Relaxed structures: P-31m Ta2N(10-10) on P63/mmc PtSn(10-10)

4 cells of Ta2N(10-10) on 5 of PtSn(10-10), with [1-210] along [0001]; the film is strained by +4.8% and +3.5% in the plane and −3.6% along its normal. The learned potential PET-MAD placed the film on the substrate, for up to three pairs of terminations. DFT then relaxed up to 6 Å on each side of the interface, with the rest of the substrate held and the rest of the film rigid, and the same atoms of each slab alone.

The interface (36 N, 40 Pt, 40 Sn and 72 Ta atoms), relaxed in r2SCAN+rVV10:
188
Lattice="0 5.4663 0 -20.6403 0 0 0 0 40.32" pbc="T T F"
Sn -16.514 1.37 7.154
Sn -12.386 1.37 7.154
Sn -8.258 1.37 7.154
Sn -4.129 1.37 7.154
Sn -0.001 1.37 7.154
Pt -18.58 2.757 8.21
Pt -14.452 2.757 8.21
Pt -10.324 2.757 8.21
Pt -6.196 2.757 8.21
Pt -2.067 2.757 8.21
Pt -18.58 5.452 8.214
Pt -14.452 5.452 8.214
Pt -10.324 5.452 8.214
Pt -6.196 5.452 8.214
Pt -2.068 5.452 8.214
Sn -16.513 4.101 9.347
Sn -12.385 4.101 9.347
Sn -8.257 4.101 9.347
Sn -4.129 4.101 9.347
Sn -0.001 4.101 9.347
Sn -18.574 1.369 10.546
Sn -14.446 1.369 10.546
Sn -10.318 1.369 10.546
Sn -6.19 1.369 10.546
Sn -2.062 1.369 10.546
Pt -16.513 2.734 11.727
Pt -12.385 2.734 11.727
Pt -8.257 2.734 11.727
Pt -4.129 2.734 11.727
Pt -0.001 2.734 11.727
Pt -16.514 5.465 11.725
Pt -12.386 5.465 11.725
Pt -8.258 5.465 11.725
Pt -4.13 5.465 11.725
Pt -0.002 5.465 11.725
Sn -18.576 4.1 12.9
Sn -14.448 4.1 12.9
Sn -10.32 4.1 12.9
Sn -6.192 4.1 12.9
Sn -2.064 4.1 12.9
Sn -16.512 1.367 14.092
Sn -12.384 1.367 14.092
Sn -8.256 1.367 14.092
Sn -4.128 1.367 14.092
Sn 0 1.367 14.092
Pt -6.19 0.013 15.204
Pt -10.267 2.737 15.235
Pt -10.367 0.003 15.289
Pt -2.03 0.014 15.275
Pt -18.578 2.726 15.291
Pt -14.484 2.705 15.263
Pt -6.189 2.737 15.317
Pt -2.08 2.738 15.301
Pt -14.448 5.439 15.269
Pt -18.577 5.463 15.292
Sn -12.399 4.061 16.406
Sn -8.251 4.14 16.441
Sn -4.123 4.134 16.415
Sn -16.512 4.115 16.513
Sn -0.004 4.079 16.502
Sn -14.412 1.224 17.649
Sn -6.323 1.324 17.646
Sn -10.087 1.454 17.593
Sn -18.563 1.348 17.69
Sn -2.159 1.465 17.717
Pt -12.262 2.545 18.616
Pt -4.277 0.008 18.713
Pt -16.546 2.631 18.827
Pt -20.561 0.074 18.866
Pt -0.126 2.767 18.909
Pt -8.274 5.374 18.853
Pt -16.383 5.408 18.964
Sn -6.182 3.805 19.317
Sn -10.6 4.292 19.372
Pt -12.885 0.233 19.846
Pt -8.635 2.433 19.932
Pt -3.741 2.394 19.909
Sn -18.549 4.044 19.897
Sn -14.341 3.435 20.002
Sn -2.112 4.581 19.951
Ta -4.443 0.3 21.498
Ta -20.1 0.361 21.527
Ta -9.589 0.407 21.549
Ta -11.877 2.236 21.482
Ta -16.924 2.265 21.516
Ta -14.802 0.446 21.639
Ta -1.583 2.171 21.599
N -5.671 4.049 21.636
N -10.75 4.057 21.619
Ta -6.67 2.197 21.673
N -0.503 3.985 21.729
N -15.855 4.094 21.739
N -18.503 1.305 22.74
N -13.3 1.339 22.903
N -8.154 1.265 22.907
N -3.033 1.271 22.903
Ta -19.707 3.114 22.918
Ta -9.382 3.118 22.866
Ta -4.235 3.097 22.901
Ta -17.301 4.97 22.928
Ta -12.098 4.978 22.89
Ta -14.504 3.166 23.021
Ta -6.963 4.915 22.991
Ta -1.841 4.91 23.005
Ta -19.777 0.405 24.404
Ta -9.478 0.402 24.42
Ta -4.33 0.414 24.409
Ta -17.212 2.204 24.399
Ta -11.999 2.215 24.405
N -10.742 4.04 24.389
N -5.569 4.021 24.419
N -0.414 4.011 24.427
N -15.928 4.067 24.427
Ta -14.595 0.419 24.468
Ta -6.895 2.204 24.465
Ta -1.731 2.19 24.454
N -15.928 1.311 25.916
N -10.745 1.311 25.922
N -5.578 1.316 25.932
N -0.408 1.305 25.918
Ta -19.775 3.131 25.909
Ta -14.652 3.143 25.937
Ta -9.451 3.147 25.889
Ta -4.294 3.144 25.902
Ta -12.039 4.937 25.892
Ta -6.853 4.941 25.929
Ta -1.688 4.939 25.932
Ta -17.195 4.951 25.91
Ta -19.742 0.382 27.382
Ta -14.582 0.382 27.382
Ta -9.422 0.382 27.382
Ta -4.262 0.382 27.382
Ta -17.23 2.237 27.382
Ta -12.07 2.237 27.382
Ta -6.91 2.237 27.382
Ta -1.75 2.237 27.382
N -18.482 4.042 27.38
N -13.322 4.042 27.38
N -8.162 4.042 27.38
N -3.002 4.042 27.38
N -15.902 1.313 28.833
N -10.742 1.313 28.833
N -5.582 1.313 28.833
N -0.421 1.313 28.833
Ta -19.78 3.139 28.831
Ta -14.62 3.139 28.831
Ta -9.46 3.139 28.831
Ta -4.3 3.139 28.831
Ta -17.183 4.946 28.828
Ta -12.023 4.946 28.828
Ta -6.863 4.946 28.828
Ta -1.703 4.946 28.828
Ta -19.776 0.419 30.335
Ta -14.616 0.419 30.335
Ta -9.456 0.419 30.335
Ta -4.296 0.419 30.335
Ta -17.189 2.203 30.333
Ta -12.029 2.203 30.333
Ta -6.869 2.203 30.333
Ta -1.709 2.203 30.333
N -15.902 4.043 30.317
N -10.742 4.043 30.317
N -5.582 4.043 30.317
N -0.421 4.043 30.317
Ta -19.692 3.102 31.793
Ta -14.532 3.102 31.793
Ta -9.372 3.102 31.793
Ta -4.212 3.102 31.793
Ta -17.273 4.976 31.789
Ta -12.113 4.976 31.789
Ta -6.953 4.976 31.789
Ta -1.793 4.976 31.789
N -18.48 1.306 31.921
N -13.32 1.306 31.921
N -8.16 1.306 31.921
N -3 1.306 31.921
Ta -20.038 0.318 33.075
Ta -14.878 0.318 33.075
Ta -9.718 0.318 33.075
Ta -4.558 0.318 33.075
Ta -16.921 2.296 33.069
Ta -11.761 2.296 33.069
Ta -6.601 2.296 33.069
Ta -1.44 2.296 33.069
N -15.904 4.044 33.204
N -10.744 4.044 33.204
N -5.584 4.044 33.204
N -0.424 4.044 33.204

The strained slab of P-31m Ta2N(10-10) alone (36 N and 72 Ta atoms), relaxed in r2SCAN+rVV10:
108
Lattice="0 5.4663 0 -20.6403 0 0 0 0 25.6" pbc="T T F"
N -15.908 4.037 7.019
N -10.748 4.037 7.019
N -5.588 4.037 7.019
N -0.428 4.037 7.019
Ta -19.999 0.281 7.087
Ta -14.839 0.281 7.086
Ta -9.679 0.281 7.086
Ta -4.519 0.281 7.086
Ta -16.976 2.326 7.087
Ta -11.816 2.327 7.087
Ta -6.656 2.326 7.087
Ta -1.496 2.326 7.087
N -18.488 1.304 8.237
N -13.328 1.304 8.237
N -8.168 1.304 8.237
N -3.008 1.304 8.237
Ta -19.697 3.112 8.363
Ta -14.537 3.112 8.362
Ta -9.377 3.112 8.363
Ta -4.217 3.112 8.363
Ta -17.279 4.961 8.363
Ta -12.119 4.961 8.363
Ta -6.959 4.961 8.363
Ta -1.799 4.961 8.363
Ta -19.792 0.418 9.821
Ta -14.632 0.418 9.821
Ta -9.472 0.418 9.822
Ta -4.312 0.418 9.821
Ta -17.184 2.189 9.822
Ta -12.024 2.189 9.822
Ta -6.864 2.189 9.822
Ta -1.704 2.189 9.822
N -15.908 4.037 9.843
N -10.748 4.037 9.843
N -5.587 4.037 9.843
N -0.427 4.037 9.843
N -15.908 1.304 11.35
N -10.747 1.304 11.35
N -5.587 1.304 11.35
N -0.427 1.304 11.35
Ta -19.79 3.133 11.333
Ta -14.63 3.133 11.333
Ta -9.47 3.133 11.334
Ta -4.31 3.133 11.334
Ta -17.184 4.942 11.333
Ta -12.024 4.942 11.333
Ta -6.864 4.942 11.333
Ta -1.704 4.942 11.333
Ta -19.745 0.376 12.802
Ta -14.585 0.376 12.802
Ta -9.425 0.376 12.802
Ta -4.265 0.376 12.802
Ta -17.233 2.231 12.802
Ta -12.072 2.231 12.802
Ta -6.912 2.231 12.802
Ta -1.752 2.231 12.802
N -18.485 4.036 12.8
N -13.325 4.036 12.8
N -8.165 4.036 12.8
N -3.005 4.036 12.8
Ta -17.185 4.94 14.249
Ta -12.025 4.94 14.249
Ta -6.865 4.94 14.249
Ta -1.705 4.94 14.249
N -15.904 1.307 14.254
N -10.744 1.307 14.254
N -5.584 1.307 14.254
N -0.424 1.307 14.254
Ta -19.783 3.133 14.251
Ta -14.623 3.133 14.251
Ta -9.463 3.133 14.251
Ta -4.303 3.133 14.251
N -15.904 4.037 15.737
N -10.744 4.037 15.737
N -5.584 4.037 15.737
N -0.424 4.037 15.737
Ta -19.779 0.413 15.756
Ta -14.619 0.413 15.756
Ta -9.459 0.413 15.756
Ta -4.299 0.413 15.756
Ta -17.192 2.198 15.753
Ta -12.032 2.198 15.753
Ta -6.872 2.198 15.753
Ta -1.712 2.198 15.753
Ta -19.695 3.096 17.213
Ta -14.535 3.096 17.213
Ta -9.375 3.096 17.213
Ta -4.215 3.096 17.213
Ta -17.276 4.971 17.209
Ta -12.116 4.971 17.209
Ta -6.956 4.971 17.209
Ta -1.796 4.971 17.209
N -18.483 1.3 17.341
N -13.323 1.3 17.341
N -8.163 1.3 17.341
N -3.003 1.3 17.341
Ta -20.041 0.312 18.495
Ta -14.88 0.312 18.495
Ta -9.72 0.312 18.495
Ta -4.56 0.312 18.495
Ta -16.923 2.29 18.489
Ta -11.763 2.29 18.489
Ta -6.603 2.29 18.489
Ta -1.443 2.29 18.489
N -15.907 4.038 18.624
N -10.747 4.038 18.624
N -5.587 4.038 18.624
N -0.427 4.038 18.624
